Relaxed structures from a DFT study of a free-standing (110) film of 6 cation layers cut from tetragonal (P42/nmc) HfO2; indexed on a 3.6 × 3.6 × 5.2 Å cell, at +1.5% biaxial strain, bare

They can include metastable forms, forms that only their symmetry keeps from distorting, and reference structures, such as a clean host or a free molecule. Many lattices were held, and may come from another functional. Learned potentials proposed many of the starting structures, and made any amorphous part.

A bulk crystal (HfO2), relaxed in r2SCAN+rVV10 with the lattice of the film's plane held:
{"group": "Ccce", "origin": 2, "cell": {"a": 5.011, "b": 5.118, "c": 5.234}, "sites": [["Hf", "4a", 0, 0.25, 0.25], ["O", "8h", 0.25, 0, 0.4451]]}

A film (12 Hf and 24 O atoms), relaxed in r2SCAN+rVV10:
36
Lattice="5.1177 0 0 0 5.2344 0 0 0 29.1" pbc="T T F"
O 1.317 4.853 6.999
O 3.829 2.205 7.096
Hf 2.614 0.915 7.937
Hf 0.067 3.587 7.852
O 1.102 2.036 8.718
O 3.721 4.663 8.696
O 0.839 4.342 9.67
O 3.368 1.637 9.889
Hf 1.786 2.77 10.567
Hf 4.475 0.119 10.696
O 3.067 4.099 11.334
O 0.933 1.244 11.671
O 0.614 3.805 12.153
O 3.676 0.997 12.559
Hf 2.094 4.973 13.058
Hf 4.923 2.341 13.416
O 3.334 3.583 13.866
O 1.378 1.258 14.352
O 0.972 3.934 14.731
O 4.143 1.598 15.253
Hf 2.508 2.816 15.662
Hf 0.262 0.194 16.049
O 3.738 4.228 16.448
O 1.803 1.312 16.973
O 1.391 3.867 17.361
O 4.581 0.93 17.88
Hf 2.961 4.954 18.293
Hf 0.691 2.347 18.649
O 4.168 3.532 19.07
O 2.164 1.19 19.537
O 1.86 3.901 20.084
O 4.922 1.541 20.469
Hf 3.441 2.796 20.982
Hf 1.061 0.234 21.202
O 4.623 4.191 21.78
O 2.293 1.507 22.101

A film (12 Hf and 24 O atoms), relaxed in r2SCAN+rVV10 with its symmetry held:
36
Lattice="5.1177 0 0 0 5.2344 0 0 0 28.5" pbc="T T F"
O 3.845 1.283 6.976
O 1.273 3.952 6.976
Hf 0 2.617 7.815
Hf 2.559 0 7.974
O 1.269 1.423 8.833
O 3.849 3.811 8.833
O 3.738 1.144 9.494
O 1.38 4.09 9.494
Hf 0 0 10.429
Hf 2.559 2.617 10.483
O 1.317 1.077 11.55
O 3.801 4.158 11.55
O 3.785 1.615 11.902
O 1.333 3.62 11.902
Hf 2.559 0 12.928
Hf 0 2.617 13.051
O 3.838 0.947 14.25
O 1.279 1.57 14.25
O 3.838 3.664 14.25
O 1.279 4.288 14.25
Hf 2.559 2.617 15.449
Hf 0 0 15.572
O 3.892 1.615 16.598
O 1.226 3.62 16.598
O 1.242 1.077 16.95
O 3.875 4.158 16.95
Hf 0 2.617 18.017
Hf 2.559 0 18.071
O 3.939 1.144 19.006
O 1.179 4.09 19.006
O 1.29 1.423 19.667
O 3.828 3.811 19.667
Hf 0 0 20.526
Hf 2.559 2.617 20.685
O 3.832 1.283 21.524
O 1.286 3.952 21.524

A film (12 Hf and 24 O atoms), relaxed in r2SCAN+rVV10:
36
Lattice="5.1177 0 0 0 5.2344 0 0 0 28.9" pbc="T T F"
O 1.97 3.835 6.998
O 4.341 1.264 7.26
Hf 0.746 2.559 7.898
Hf 3.148 5.137 8.087
O 4.573 3.833 8.661
O 1.567 0.984 9.005
O 1.828 3.506 9.553
O 3.925 0.722 9.938
Hf 0.371 4.689 10.44
Hf 2.65 2.042 10.806
O 4.158 3.403 11.328
O 1.12 0.945 11.744
O 1.467 3.591 12.046
O 3.587 1.132 12.544
Hf 5.013 2.596 13.056
Hf 2.221 5.083 13.381
O 3.29 3.326 14.007
O 1.017 1.398 14.406
O 0.639 4.089 14.422
O 3.205 0.411 15.129
Hf 2.468 2.434 15.61
Hf 5.082 0.135 15.91
O 4.279 2.1 16.429
O 1.57 3.837 16.875
O 1.361 1.254 17.214
O 4.155 4.435 17.484
Hf 0.127 2.742 18.179
Hf 2.518 5.215 18.362
O 3.757 1.538 18.984
O 0.992 4.273 19.326
O 0.976 1.846 20.02
O 3.352 4.487 20.187
Hf 4.597 0.711 20.858
Hf 1.93 3.355 21.033
O 3.371 1.996 21.717
O 0.706 4.646 21.902
